Relaxed structures from a DFT study of an adatom of Sn on free-standing monolayer 2H-WSe2

They can include metastable forms and reference structures, such as a clean host or a free molecule. Learned potentials proposed many of the starting structures, and made any amorphous part.

A slab (Se72SnW36, charge +1, net moment 1 μB), relaxed in rev-vdW-DF2:
109
Lattice="19.8263 0 0 -9.9132 17.1701 0 0 0 19" pbc="T T F"
Se -0.002 1.91 6.735
Se 3.313 1.913 6.69
Se 6.613 1.909 6.691
Se 9.915 1.909 6.687
Se 13.218 1.91 6.691
Se 16.52 1.911 6.7
Se -1.657 4.765 6.706
Se 1.654 4.769 6.702
Se 4.96 4.772 6.691
Se 8.264 4.771 6.685
Se 11.567 4.771 6.688
Se 14.87 4.77 6.697
Se -3.306 7.63 6.697
Se -0.002 7.624 6.701
Se 3.305 7.631 6.691
Se 6.611 7.633 6.687
Se 9.916 7.632 6.688
Se 13.218 7.631 6.692
Se -4.958 10.492 6.697
Se -1.655 10.491 6.695
Se 1.651 10.491 6.691
Se 4.958 10.493 6.689
Se 8.263 10.492 6.691
Se 11.566 10.492 6.697
Se -6.616 13.352 6.706
Se -3.312 13.356 6.701
Se -0.003 13.354 6.691
Se 3.305 13.355 6.69
Se 6.613 13.354 6.695
Se 9.915 13.351 6.7
Se -8.26 16.213 6.735
Se -4.956 16.218 6.702
Se -1.652 16.216 6.691
Se 1.653 16.217 6.689
Se 4.959 16.22 6.695
Se 8.263 16.217 6.7
W 3.327 0.028 8.387
W 6.615 0.003 8.377
W 9.915 0.002 8.371
W 13.215 0.003 8.373
W 16.521 0.003 8.382
W 1.688 2.867 8.387
W 4.966 2.867 8.376
W 8.266 2.865 8.37
W 11.565 2.864 8.371
W 14.863 2.863 8.381
W 18.144 2.869 8.397
W -0.002 5.716 8.387
W 3.31 5.727 8.377
W 6.615 5.726 8.37
W 9.915 5.724 8.369
W 13.215 5.724 8.375
W 16.517 5.726 8.383
W -1.655 8.584 8.379
W 1.654 8.584 8.375
W 4.959 8.585 8.371
W 8.263 8.583 8.371
W 11.565 8.582 8.375
W 14.867 8.583 8.377
W -3.306 11.445 8.379
W -0.001 11.446 8.374
W 3.305 11.447 8.371
W 6.61 11.444 8.373
W 9.911 11.44 8.381
W 13.218 11.441 8.384
W -4.963 14.311 8.387
W -1.652 14.31 8.375
W 1.652 14.309 8.371
W 4.957 14.309 8.374
W 8.263 14.306 8.382
W 11.557 14.279 8.397
W 9.892 17.158 8.397
Se 0.012 1.936 10.057
Se 3.33 1.923 10.079
Se 6.622 1.914 10.056
Se 9.915 1.91 10.053
Se 13.207 1.908 10.057
Se 16.498 1.907 10.073
Se -1.664 4.784 10.072
Se 1.665 4.782 10.066
Se 4.969 4.778 10.056
Se 8.265 4.772 10.052
Se 11.562 4.77 10.054
Se 14.86 4.773 10.062
Se -3.308 7.636 10.062
Se 0.001 7.634 10.06
Se 3.31 7.637 10.057
Se 6.611 7.632 10.053
Se 9.912 7.628 10.054
Se 13.215 7.629 10.058
Se -4.954 10.487 10.062
Se -1.651 10.494 10.059
Se 1.653 10.494 10.055
Se 4.956 10.492 10.053
Se 8.256 10.484 10.057
Se 11.564 10.483 10.062
Se -6.602 13.337 10.072
Se 6.603 13.348 10.057
Se 9.9 13.334 10.074
Se -3.301 13.354 10.06
Se 0.002 13.355 10.055
Se 3.303 13.354 10.053
Se -8.231 16.212 10.057
Se -4.94 16.221 10.066
Se -1.645 16.218 10.057
Se 1.651 16.216 10.053
Se 4.948 16.215 10.057
Se 8.239 16.204 10.073
Sn 0.719 0.412 12.315

A slab (Se72SnW36, net moment 2 μB), relaxed in rev-vdW-DF2:
109
Lattice="19.8263 0 0 -9.9132 17.1701 0 0 0 19" pbc="T T F"
Se -0.003 1.917 6.483
Se 3.307 1.918 6.483
Se 6.61 1.908 6.499
Se 9.914 1.908 6.5
Se 13.217 1.908 6.5
Se 16.521 1.908 6.499
Se -1.653 4.773 6.499
Se 1.652 4.769 6.503
Se 4.958 4.773 6.499
Se 8.262 4.77 6.5
Se 11.566 4.769 6.501
Se 14.869 4.77 6.5
Se -3.303 7.632 6.502
Se 0.001 7.632 6.503
Se 3.304 7.632 6.503
Se 6.608 7.632 6.502
Se 9.913 7.63 6.5
Se 13.218 7.63 6.5
Se -4.954 10.49 6.499
Se -1.651 10.493 6.503
Se 1.652 10.493 6.505
Se 4.956 10.493 6.503
Se 8.259 10.49 6.499
Se 11.566 10.492 6.499
Se -6.602 13.347 6.483
Se 9.907 13.347 6.483
Se -3.304 13.354 6.503
Se 0.001 13.354 6.503
Se 3.304 13.354 6.503
Se 6.609 13.355 6.503
Se -8.261 16.216 6.508
Se -4.947 16.214 6.483
Se -1.649 16.216 6.499
Se 1.652 16.215 6.502
Se 4.953 16.216 6.499
Se 8.251 16.214 6.483
W 3.335 0.018 8.162
W 9.913 0.001 8.182
W 13.218 0.001 8.182
W 19.796 0.018 8.162
W -1.648 2.863 8.177
W 1.652 2.851 8.176
W 4.953 2.863 8.177
W 8.263 2.863 8.18
W 11.565 2.861 8.182
W 14.868 2.862 8.18
W -3.305 5.723 8.182
W -0.002 5.723 8.182
W 3.307 5.723 8.182
W 6.61 5.723 8.182
W 9.913 5.723 8.182
W 13.218 5.723 8.182
W -4.957 8.584 8.182
W -1.651 8.585 8.184
W 1.652 8.584 8.185
W 4.956 8.585 8.184
W 8.262 8.585 8.182
W 11.566 8.583 8.18
W -6.605 11.449 8.177
W -3.305 11.445 8.183
W -0.001 11.447 8.185
W 3.305 11.447 8.185
W 6.61 11.445 8.182
W 9.91 11.449 8.177
W -4.966 14.314 8.176
W -1.651 14.31 8.182
W 1.652 14.308 8.184
W 4.956 14.31 8.182
W 8.27 14.314 8.176
W 11.566 14.273 8.162
W -3.305 17.166 8.177
W 6.609 17.166 8.177
Se -8.261 16.216 9.804
Se -0.001 1.904 9.863
Se 3.306 1.904 9.863
Se 6.608 1.907 9.858
Se 9.913 1.908 9.863
Se 13.218 1.908 9.863
Se 16.523 1.907 9.858
Se -1.653 4.768 9.863
Se 1.652 4.762 9.859
Se 4.957 4.768 9.862
Se 8.261 4.769 9.863
Se 11.565 4.769 9.863
Se 14.869 4.769 9.863
Se -3.305 7.63 9.864
Se 0 7.629 9.866
Se 3.305 7.629 9.866
Se 6.61 7.631 9.863
Se 9.914 7.631 9.863
Se 13.217 7.631 9.863
Se -4.958 10.493 9.863
Se -1.654 10.493 9.866
Se 1.652 10.493 9.866
Se 4.958 10.494 9.866
Se 8.263 10.493 9.862
Se 11.565 10.494 9.858
Se -6.612 13.355 9.864
Se -3.311 13.358 9.859
Se -0.001 13.355 9.866
Se 3.306 13.355 9.866
Se 6.615 13.358 9.858
Se 9.917 13.355 9.863
Se -4.959 16.219 9.864
Se -1.653 16.218 9.863
Se 1.652 16.217 9.864
Se 4.958 16.218 9.862
Se 8.263 16.219 9.863
Sn -8.268 16.216 12.517
